Relaxed point defects in SrCu5 (P6/mmm)

Each is one defect in a periodic cell, named by the atoms that it adds and removes. Nearby atoms may have rearranged, and its site needn't be the most stable one. Unless it was free, the lattice is the bulk crystal's, which may come from another functional.

One interstitial H atom (Cu10HSr2), relaxed in r2SCAN with the lattice free:
13
Lattice="2.5769 -4.4634 0 -0.1938 -9.0386 0 0 0 -7.9028" pbc="T T T"
Sr 2.352 -13.444 -7.9
H 1.063 -11.213 -7.9
Cu 2.34 -7.5 -7.9
Cu -0.02 -5.887 -7.9
Cu 1.063 -11.213 -5.964
Cu 2.449 -8.925 -5.875
Cu 1.16 -6.693 -5.875
Sr 2.352 -13.444 -3.949
Cu 2.367 -10.46 -3.949
Cu -0.047 -2.927 -3.949
Cu 2.449 -8.925 -2.022
Cu 1.16 -6.693 -2.022
Cu 1.063 -11.213 -1.933
